Relaxed structures: P63/mmc MoSe2(0001) on R-3m MgB9N(0001)

3 cells of MoSe2(0001) on 1 of MgB9N(0001), with [01-10] along [1-210]; the film is strained by −4.5% and −4.5% in the plane and +2.8% along its normal. The learned potential PET-MAD placed the film on the substrate, for up to three pairs of terminations. DFT then relaxed up to 6 Å on each side of the interface, with the rest of the substrate held and the rest of the film rigid, and the same atoms of each slab alone.

The strained slab of P63/mmc MoSe2(0001) alone (12 Mo and 24 Se atoms), relaxed in r2SCAN+rVV10:
36
Lattice="5.4759 0 0 -2.7379 4.7423 0 0 0 38.4" pbc="T T F"
Se 1.238 0.648 7.392
Se 3.975 2.229 7.392
Se 1.237 3.81 7.392
Mo 3.063 0.649 9.1
Mo 0.325 2.229 9.1
Mo 3.063 3.81 9.1
Se 1.238 0.648 10.811
Se 3.976 2.229 10.811
Se 1.238 3.81 10.811
Se 3.059 0.648 14.117
Se 0.321 2.229 14.117
Se 3.059 3.81 14.117
Mo 1.233 0.648 15.826
Mo 3.971 2.229 15.826
Mo 1.233 3.81 15.826
Se 3.058 0.649 17.536
Se 0.321 2.23 17.536
Se 3.058 3.811 17.536
Se 1.235 0.654 20.864
Se 3.973 2.234 20.864
Se 1.235 3.815 20.864
Mo 3.061 0.653 22.572
Mo 0.323 2.234 22.572
Mo 3.061 3.814 22.572
Se 1.237 0.653 24.281
Se 3.975 2.234 24.281
Se 1.237 3.814 24.281
Se 3.064 0.65 27.604
Se 0.326 2.231 27.604
Se 3.064 3.811 27.604
Mo 1.238 0.65 29.305
Mo 3.976 2.231 29.305
Mo 1.238 3.812 29.305
Se 3.065 0.651 31.015
Se 0.327 2.232 31.015
Se 3.065 3.813 31.015
